Relaxed structures from a DFT study of Mn on Ir's site at the 1/2⟨110⟩ 60° dislocation in Ir (Fm-3m)

They can include metastable forms and reference structures, such as a clean host or a free molecule. Learned potentials proposed many of the starting structures, and made any amorphous part.

The defect in the dipole's cell (Ir629Mn, net moment 1.9 μB), relaxed in PBEsol with the first 423 atoms held:
630
Lattice="41.2196 0 -0.6772 1.2199 26.5685 0.7014 0 0 8.1259" pbc="T T T"
Ir 29.19 1.041 -0.292
Ir 24.336 1.26 -0.314
Ir 35.643 3.057 -0.193
Ir 30.854 3.17 -0.224
Ir 26.027 3.374 -0.24
Ir 32.51 5.323 -0.163
Ir 27.737 5.492 -0.171
Ir 22.82 5.698 -0.175
Ir 40.429 3.069 -0.131
Ir 37.247 5.254 -0.142
Ir 34.148 7.5 -0.118
Ir 38.822 7.468 -0.115
Ir 29.502 7.641 -0.119
Ir 24.94 7.872 -0.109
Ir 20.484 8.04 -0.073
Ir 26.536 10.019 -0.053
Ir 16.011 7.983 0.024
Ir 21.998 10.23 -0.01
Ir 28.119 12.183 -0.007
Ir 23.564 12.403 0.025
Ir 17.475 10.246 0.074
Ir 19.005 12.484 0.07
Ir 25.146 14.57 0.064
Ir 15.953 14.682 0.139
Ir 20.551 14.695 0.09
Ir 22.118 16.889 0.12
Ir 12.946 10.178 0.213
Ir 14.444 12.432 0.158
Ir 11.351 14.57 0.23
Ir 23.715 19.074 0.159
Ir 25.382 21.24 0.206
Ir 11.497 7.925 0.259
Ir 9.859 12.287 0.304
Ir 27.056 23.379 0.269
Ir 28.732 25.497 0.338
Ir 23.893 25.694 0.313
Ir 8.376 9.992 0.387
Ir 5.27 12.09 0.448
Ir 6.76 14.384 0.36
Ir 2.274 7.549 0.544
Ir 6.922 7.704 0.468
Ir 3.773 9.811 0.503
Ir 2.463 0.949 0.604
Ir 3.997 3.19 0.607
Ir 0.762 5.301 0.563
Ir 5.506 5.436 0.586
Ir 7.292 1.122 0.678
Ir 8.803 3.365 0.669
Ir 10.305 5.602 0.677
Ir 12.145 1.304 0.775
Ir 17.028 1.386 0.948
Ir 13.699 3.519 0.879
Ir 21.9 1.357 1.022
Ir 18.641 3.585 1.041
Ir 26.766 1.15 1.052
Ir 33.252 3.097 1.143
Ir 28.447 3.265 1.122
Ir 23.597 3.489 1.104
Ir 15.245 5.711 1.092
Ir 38.034 3.048 1.187
Ir 34.88 5.274 1.2
Ir 39.614 5.263 1.228
Ir 30.131 5.398 1.186
Ir 25.317 5.599 1.183
Ir 20.22 5.746 1.175
Ir 36.484 7.469 1.239
Ir 41.159 7.496 1.235
Ir 31.819 7.558 1.235
Ir 27.206 7.746 1.238
Ir 18.258 8.008 1.315
Ir 22.705 7.995 1.259
Ir 28.818 9.905 1.289
Ir 24.265 10.141 1.319
Ir 19.733 10.259 1.379
Ir 25.842 12.299 1.363
Ir 21.284 12.469 1.398
Ir 22.851 14.649 1.43
Ir 6.988 25.452 1.382
Ir 13.752 7.978 1.495
Ir 15.216 10.219 1.49
Ir 16.726 12.467 1.462
Ir 13.652 14.636 1.533
Ir 18.251 14.704 1.465
Ir 24.428 16.827 1.468
Ir 15.171 16.891 1.512
Ir 19.802 16.921 1.481
Ir 12.038 19.034 1.535
Ir 26.037 19 1.513
Ir 16.707 19.131 1.51
Ir 21.382 19.122 1.511
Ir 8.789 21.141 1.481
Ir 13.537 21.285 1.504
Ir 18.272 21.353 1.531
Ir 10.291 23.387 1.456
Ir 15.081 23.522 1.514
Ir 11.82 25.629 1.454
Ir 12.154 12.372 1.579
Ir 9.054 14.484 1.645
Ir 10.546 16.768 1.584
Ir 7.398 18.868 1.626
Ir 23.007 21.306 1.554
Ir 24.653 23.467 1.613
Ir 19.867 23.557 1.579
Ir 16.652 25.742 1.564
Ir 21.483 25.749 1.647
Ir 9.222 7.81 1.74
Ir 10.664 10.097 1.656
Ir 7.565 12.187 1.735
Ir 26.309 25.604 1.682
Ir 6.079 9.893 1.807
Ir 1.602 3.119 1.934
Ir 3.131 5.362 1.928
Ir 4.603 7.618 1.871
Ir 4.875 1.031 1.997
Ir 6.399 3.274 1.99
Ir 7.892 5.521 1.958
Ir 9.719 1.218 2.072
Ir 11.224 3.461 2.081
Ir 14.583 1.353 2.225
Ir 19.468 1.397 2.347
Ir 16.165 3.555 2.34
Ir 12.782 5.647 2.277
Ir 29.19 1.041 2.416
Ir 24.336 1.26 2.395
Ir 21.138 3.581 2.435
Ir 35.643 3.057 2.515
Ir 30.854 3.17 2.485
Ir 26.027 3.374 2.469
Ir 32.51 5.323 2.546
Ir 27.737 5.492 2.538
Ir 17.706 5.741 2.507
Ir 22.82 5.698 2.534
Ir 40.429 3.069 2.577
Ir 37.247 5.254 2.567
Ir 34.148 7.5 2.59
Ir 38.822 7.468 2.594
Ir 29.502 7.641 2.589
Ir 24.94 7.872 2.6
Ir 20.484 8.04 2.636
Ir 16.011 7.983 2.732
Ir 26.536 10.019 2.656
Ir 21.998 10.23 2.698
Ir 28.119 12.183 2.702
Ir 23.564 12.403 2.733
Ir 4.559 25.355 2.693
Ir 17.475 10.246 2.783
Ir 19.005 12.484 2.778
Ir 25.146 14.57 2.772
Ir 15.953 14.682 2.848
Ir 20.551 14.695 2.799
Ir 17.486 16.921 2.847
Ir 22.118 16.889 2.828
Ir 11.166 21.22 2.848
Ir 7.888 23.301 2.78
Ir 12.688 23.464 2.837
Ir 9.407 25.544 2.772
Ir 12.946 10.178 2.922
Ir 14.444 12.432 2.867
Ir 11.351 14.57 2.938
Ir 12.857 16.839 2.896
Ir 9.711 18.96 2.923
Ir 14.371 19.093 2.871
Ir 19.045 19.142 2.863
Ir 23.715 19.074 2.867
Ir 25.382 21.24 2.915
Ir 15.905 21.333 2.87
Ir 20.639 21.343 2.898
Ir 17.475 23.554 2.904
Ir 14.233 25.7 2.857
Ir 11.497 7.925 2.968
Ir 9.859 12.287 3.013
Ir 8.244 16.68 2.993
Ir 27.056 23.379 2.977
Ir 22.258 23.529 2.953
Ir 28.732 25.497 3.046
Ir 23.893 25.694 3.022
Ir 19.07 25.762 2.969
Ir 8.376 9.992 3.096
Ir 6.76 14.384 3.069
Ir 6.922 7.704 3.177
Ir 3.773 9.811 3.212
Ir 5.27 12.09 3.156
Ir 2.463 0.949 3.312
Ir 3.997 3.19 3.316
Ir 0.762 5.301 3.272
Ir 5.506 5.436 3.295
Ir 2.274 7.549 3.253
Ir 7.292 1.122 3.386
Ir 8.803 3.365 3.377
Ir 10.305 5.602 3.386
Ir 12.145 1.304 3.484
Ir 13.699 3.519 3.587
Ir 17.028 1.386 3.657
Ir 21.9 1.357 3.731
Ir 18.641 3.585 3.749
Ir 26.766 1.15 3.761
Ir 28.447 3.265 3.831
Ir 23.597 3.489 3.813
Ir 15.245 5.711 3.801
Ir 38.034 3.048 3.895
Ir 33.252 3.097 3.852
Ir 34.88 5.274 3.908
Ir 39.614 5.263 3.937
Ir 30.131 5.398 3.894
Ir 25.317 5.599 3.892
Ir 20.22 5.746 3.883
Ir 36.484 7.469 3.947
Ir 41.159 7.496 3.944
Ir 31.819 7.558 3.943
Ir 27.206 7.746 3.947
Ir 18.258 8.008 4.023
Ir 22.705 7.995 3.968
Ir 28.818 9.905 3.998
Ir 24.265 10.141 4.028
Ir 19.733 10.259 4.088
Ir 25.842 12.299 4.071
Ir 21.284 12.469 4.106
Ir 22.851 14.649 4.139
Ir 6.988 25.452 4.091
Ir 13.752 7.978 4.203
Ir 15.216 10.219 4.199
Ir 16.726 12.467 4.17
Ir 13.652 14.636 4.241
Ir 18.251 14.704 4.174
Ir 24.428 16.827 4.177
Ir 15.171 16.891 4.221
Ir 19.802 16.921 4.19
Ir 12.038 19.034 4.244
Ir 26.037 19 4.222
Ir 16.707 19.132 4.218
Ir 21.382 19.122 4.219
Ir 8.789 21.141 4.19
Ir 13.537 21.285 4.213
Ir 18.272 21.353 4.239
Ir 10.291 23.387 4.164
Ir 15.081 23.522 4.222
Ir 11.82 25.629 4.163
Ir 12.154 12.372 4.288
Ir 10.546 16.768 4.292
Ir 7.398 18.868 4.335
Ir 23.007 21.306 4.263
Ir 24.653 23.467 4.322
Ir 19.867 23.557 4.287
Ir 16.652 25.742 4.273
Ir 9.222 7.81 4.449
Ir 10.664 10.097 4.365
Ir 7.565 12.187 4.444
Ir 9.054 14.484 4.353
Ir 26.309 25.604 4.39
Ir 21.483 25.749 4.355
Ir 6.079 9.893 4.516
Ir 1.602 3.119 4.642
Ir 3.131 5.362 4.637
Ir 4.603 7.618 4.579
Ir 4.875 1.031 4.705
Ir 6.399 3.274 4.699
Ir 7.892 5.521 4.667
Ir 9.719 1.218 4.78
Ir 11.224 3.461 4.79
Ir 14.583 1.353 4.933
Ir 16.165 3.555 5.048
Ir 12.782 5.647 4.985
Ir 29.19 1.041 5.125
Ir 24.336 1.26 5.103
Ir 19.468 1.397 5.056
Ir 21.138 3.581 5.144
Ir 35.643 3.057 5.224
Ir 30.854 3.17 5.194
Ir 26.027 3.374 5.178
Ir 27.737 5.492 5.246
Ir 17.706 5.741 5.216
Ir 22.82 5.698 5.243
Ir 40.429 3.069 5.286
Ir 32.51 5.323 5.254
Ir 37.247 5.254 5.275
Ir 34.148 7.5 5.299
Ir 38.822 7.468 5.302
Ir 29.502 7.641 5.298
Ir 24.94 7.872 5.308
Ir 20.484 8.04 5.344
Ir 16.011 7.983 5.441
Ir 26.536 10.019 5.365
Ir 21.998 10.23 5.407
Ir 28.119 12.183 5.411
Ir 23.564 12.403 5.442
Ir 4.559 25.355 5.402
Ir 17.475 10.246 5.492
Ir 19.005 12.484 5.487
Ir 25.146 14.57 5.481
Ir 20.551 14.695 5.508
Ir 22.118 16.889 5.537
Ir 7.888 23.301 5.489
Ir 12.688 23.464 5.546
Ir 9.407 25.544 5.481
Ir 12.946 10.178 5.63
Ir 14.444 12.432 5.576
Ir 11.351 14.57 5.647
Ir 15.953 14.682 5.556
Ir 12.857 16.839 5.605
Ir 17.486 16.921 5.556
Ir 9.711 18.96 5.631
Ir 14.371 19.093 5.58
Ir 19.045 19.142 5.572
Ir 23.715 19.074 5.576
Ir 11.166 21.22 5.557
Ir 25.382 21.24 5.623
Ir 15.905 21.333 5.579
Ir 20.639 21.343 5.607
Ir 17.475 23.554 5.613
Ir 14.233 25.7 5.565
Ir 11.497 7.925 5.676
Ir 9.859 12.287 5.722
Ir 8.244 16.68 5.702
Ir 27.056 23.379 5.686
Ir 22.258 23.529 5.662
Ir 23.893 25.694 5.73
Ir 19.07 25.762 5.678
Ir 8.376 9.992 5.804
Ir 6.76 14.384 5.778
Ir 28.732 25.497 5.755
Ir 6.922 7.704 5.885
Ir 3.773 9.811 5.921
Ir 5.27 12.09 5.865
Ir 2.463 0.949 6.021
Ir 3.997 3.19 6.024
Ir 0.762 5.301 5.981
Ir 5.506 5.436 6.003
Ir 2.274 7.549 5.961
Ir 7.292 1.122 6.095
Ir 8.803 3.365 6.086
Ir 10.305 5.602 6.094
Ir 12.145 1.304 6.192
Ir 13.699 3.519 6.296
Ir 17.028 1.386 6.366
Ir 21.9 1.357 6.439
Ir 26.766 1.15 6.47
Ir 28.447 3.265 6.539
Ir 23.597 3.489 6.521
Ir 18.641 3.585 6.458
Ir 15.245 5.711 6.509
Ir 38.034 3.048 6.604
Ir 33.252 3.097 6.561
Ir 34.88 5.274 6.617
Ir 39.614 5.263 6.645
Ir 30.131 5.398 6.603
Ir 25.317 5.599 6.6
Ir 20.22 5.746 6.592
Ir 36.484 7.469 6.656
Ir 41.159 7.496 6.652
Ir 31.819 7.558 6.652
Ir 27.206 7.746 6.655
Ir 18.258 8.008 6.732
Ir 22.705 7.995 6.677
Ir 28.818 9.905 6.707
Ir 24.265 10.141 6.737
Ir 19.733 10.259 6.796
Ir 25.842 12.299 6.78
Ir 21.284 12.469 6.815
Ir 22.851 14.649 6.848
Ir 6.988 25.452 6.799
Ir 13.752 7.978 6.912
Ir 15.216 10.219 6.908
Ir 16.726 12.467 6.879
Ir 18.251 14.704 6.882
Ir 24.428 16.827 6.886
Ir 15.171 16.891 6.929
Ir 19.802 16.921 6.899
Ir 26.037 19 6.931
Ir 16.707 19.132 6.927
Ir 21.382 19.122 6.928
Ir 8.789 21.141 6.899
Ir 13.537 21.285 6.922
Ir 18.272 21.353 6.948
Ir 10.291 23.387 6.873
Ir 15.081 23.522 6.931
Ir 11.82 25.629 6.871
Ir 12.154 12.372 6.997
Ir 13.652 14.636 6.95
Ir 10.546 16.768 7.001
Ir 7.398 18.868 7.043
Ir 12.038 19.034 6.952
Ir 23.007 21.306 6.971
Ir 24.653 23.467 7.03
Ir 19.867 23.557 6.996
Ir 16.652 25.742 6.982
Ir 10.664 10.097 7.074
Ir 9.054 14.484 7.062
Ir 26.309 25.604 7.099
Ir 21.483 25.749 7.064
Ir 9.222 7.81 7.158
Ir 6.079 9.893 7.224
Ir 7.565 12.187 7.153
Ir 3.131 5.362 7.346
Ir 4.603 7.618 7.288
Ir 4.875 1.031 7.414
Ir 1.602 3.119 7.351
Ir 6.399 3.274 7.407
Ir 7.892 5.521 7.376
Ir 9.719 1.218 7.489
Ir 11.224 3.461 7.498
Ir 14.583 1.353 7.642
Ir 12.782 5.647 7.694
Ir 19.468 1.397 7.765
Ir 16.165 3.555 7.757
Ir 21.138 3.581 7.852
Ir 17.706 5.741 7.925
Ir 4.559 25.355 8.11
Ir 7.888 23.301 8.198
Ir 9.407 25.544 8.19
Ir 12.857 16.839 8.313
Ir 17.486 16.921 8.265
Ir 9.711 18.96 8.34
Ir 14.371 19.093 8.289
Ir 19.045 19.142 8.28
Ir 11.166 21.22 8.266
Ir 15.905 21.333 8.287
Ir 20.639 21.343 8.316
Ir 12.688 23.464 8.254
Ir 17.475 23.554 8.321
Ir 14.233 25.7 8.274
Ir 8.244 16.68 8.411
Ir 22.258 23.529 8.371
Ir 19.07 25.762 8.387
Ir 34.021 0.872 -0.261
Ir 38.847 0.854 -0.192
Ir 35.734 9.693 -0.085
Ir 40.366 9.701 -0.111
Ir 31.114 9.811 -0.073
Ir 37.292 11.905 -0.064
Ir 38.823 14.137 -0.054
Ir 40.33 16.385 -0.076
Ir 41.794 18.629 -0.059
Ir 32.694 11.988 -0.032
Ir 34.265 14.152 0.002
Ir 29.711 14.354 0.037
Ir 35.832 16.349 0.028
Ir 31.294 16.514 0.082
Ir 26.729 16.741 0.108
Mn 37.307 18.594 0.095
Ir 32.879 18.656 0.139
Ir 28.345 18.903 0.157
Ir 35.237 20.862 0.215
Ir 30.178 21.049 0.21
Ir 40.235 20.879 0.269
Ir 36.839 23.003 0.34
Ir 31.9 23.16 0.284
Ir 3.661 16.478 0.443
Ir 38.46 25.212 0.426
Ir 33.596 25.28 0.365
Ir 2.17 14.213 0.515
Ir 41.777 23.071 0.46
Ir 0.669 11.954 0.553
Ir 36.431 0.845 1.12
Ir 31.609 0.942 1.075
Ir 33.42 9.738 1.276
Ir 38.05 9.683 1.259
Ir 34.992 11.922 1.309
Ir 39.59 11.914 1.263
Ir 30.401 12.074 1.334
Ir 36.548 14.126 1.333
Ir 41.1 14.164 1.254
Ir 38.07 16.379 1.325
Ir 2.133 25.275 1.275
Ir 31.988 14.242 1.375
Ir 27.432 14.467 1.405
Ir 33.563 16.406 1.412
Ir 39.506 18.62 1.372
Ir 3.98 20.982 1.359
Ir 5.482 23.21 1.392
Ir 29.018 16.634 1.451
Ir 35.125 18.561 1.452
Ir 30.626 18.786 1.504
Ir 37.778 20.835 1.58
Ir 32.635 20.939 1.565
Ir 27.769 21.151 1.564
Ir 29.472 23.274 1.63
Ir 5.948 16.579 1.71
Ir 34.345 23.046 1.656
Ir 39.314 23.039 1.736
Ir 36.028 25.214 1.746
Ir 31.16 25.387 1.703
Ir 4.465 14.288 1.793
Ir 2.833 18.653 1.847
Ir 40.907 25.239 1.842
Ir 0.048 0.884 1.905
Ir 1.461 9.748 1.895
Ir 2.971 12.012 1.86
Ir 1.378 16.414 1.885
Ir 34.021 0.87 2.448
Ir 1.476 20.936 2.417
Ir 38.847 0.853 2.517
Ir 35.734 9.693 2.623
Ir 40.366 9.704 2.599
Ir 31.113 9.81 2.636
Ir 37.292 11.899 2.644
Ir 40.329 16.388 2.633
Ir 41.793 18.63 2.645
Ir 32.692 11.984 2.677
Ir 38.824 14.131 2.654
Ir 34.267 14.157 2.71
Ir 29.711 14.352 2.745
Ir 35.826 16.353 2.735
Ir 3.048 23.111 2.674
Ir 31.293 16.513 2.79
Ir 26.73 16.741 2.816
Ir 37.306 18.571 2.792
Ir 32.875 18.654 2.845
Ir 6.396 21.055 2.812
Ir 28.348 18.904 2.867
Ir 35.216 20.864 2.923
Ir 30.176 21.048 2.919
Ir 40.231 20.88 2.976
Ir 36.83 23.007 3.049
Ir 31.898 23.16 2.993
Ir 5.1 18.756 3.077
Ir 38.461 25.211 3.135
Ir 33.595 25.279 3.073
Ir 2.17 14.213 3.223
Ir 3.661 16.478 3.152
Ir 41.774 23.072 3.168
Ir 0.67 11.955 3.261
Ir 36.431 0.845 3.829
Ir 31.609 0.941 3.783
Ir 33.42 9.737 3.985
Ir 38.051 9.681 3.968
Ir 34.992 11.925 4.017
Ir 39.588 11.921 3.973
Ir 30.401 12.074 4.043
Ir 36.547 14.122 4.043
Ir 41.103 14.166 3.962
Ir 38.083 16.354 4.048
Ir 2.132 25.275 3.984
Ir 31.988 14.242 4.084
Ir 27.432 14.468 4.114
Ir 33.561 16.406 4.123
Ir 39.54 18.622 4.108
Ir 3.977 20.982 4.068
Ir 5.482 23.21 4.101
Ir 29.018 16.635 4.16
Ir 35.094 18.567 4.182
Ir 30.635 18.787 4.214
Ir 37.769 20.849 4.297
Ir 32.639 20.941 4.273
Ir 27.771 21.152 4.273
Ir 29.471 23.274 4.339
Ir 5.948 16.579 4.418
Ir 34.342 23.047 4.365
Ir 39.314 23.038 4.447
Ir 31.159 25.387 4.412
Ir 4.465 14.288 4.502
Ir 36.027 25.213 4.455
Ir 0.048 0.885 4.614
Ir 1.461 9.749 4.604
Ir 2.971 12.012 4.568
Ir 1.379 16.412 4.592
Ir 2.824 18.654 4.559
Ir 40.906 25.24 4.552
Ir 1.471 20.938 5.124
Ir 34.021 0.871 5.157
Ir 38.847 0.853 5.225
Ir 35.734 9.693 5.332
Ir 40.365 9.705 5.305
Ir 31.114 9.81 5.345
Ir 40.334 16.385 5.343
Ir 37.292 11.899 5.353
Ir 32.692 11.984 5.384
Ir 38.825 14.127 5.36
Ir 34.267 14.158 5.421
Ir 41.8 18.628 5.359
Ir 3.048 23.11 5.383
Ir 29.711 14.353 5.454
Ir 35.827 16.355 5.45
Ir 31.293 16.513 5.5
Ir 26.729 16.741 5.525
Ir 37.305 18.572 5.517
Ir 6.397 21.055 5.521
Ir 32.879 18.656 5.562
Ir 28.347 18.903 5.573
Ir 35.209 20.863 5.631
Ir 30.178 21.049 5.627
Ir 40.225 20.874 5.684
Ir 31.899 23.16 5.701
Ir 5.099 18.757 5.783
Ir 36.829 23.007 5.759
Ir 38.459 25.21 5.844
Ir 33.596 25.279 5.782
Ir 2.17 14.213 5.933
Ir 3.66 16.478 5.86
Ir 41.769 23.07 5.876
Ir 0.67 11.955 5.97
Ir 36.431 0.845 6.537
Ir 31.609 0.942 6.492
Ir 33.42 9.738 6.693
Ir 38.05 9.682 6.677
Ir 34.993 11.924 6.725
Ir 39.59 11.913 6.683
Ir 41.101 14.164 6.672
Ir 2.13 25.274 6.692
Ir 30.401 12.075 6.752
Ir 36.548 14.125 6.75
Ir 31.988 14.243 6.792
Ir 27.432 14.468 6.823
Ir 33.564 16.409 6.834
Ir 38.077 16.37 6.764
Ir 3.98 20.982 6.778
Ir 5.483 23.21 6.809
Ir 29.018 16.634 6.869
Ir 35.13 18.565 6.919
Ir 39.506 18.633 6.85
Ir 30.627 18.786 6.924
Ir 37.755 20.815 7.017
Ir 32.637 20.94 6.984
Ir 27.77 21.152 6.981
Ir 29.471 23.274 7.048
Ir 5.948 16.579 7.126
Ir 34.347 23.047 7.075
Ir 31.16 25.386 7.12
Ir 4.465 14.288 7.21
Ir 39.305 23.034 7.156
Ir 36.028 25.214 7.164
Ir 0.046 0.883 7.322
Ir 1.46 9.748 7.312
Ir 2.971 12.013 7.277
Ir 1.379 16.413 7.303
Ir 2.832 18.653 7.269
Ir 40.903 25.237 7.261
Ir 1.471 20.935 7.83
Ir 3.047 23.11 8.091
Ir 6.397 21.055 8.229
Ir 5.102 18.757 8.494
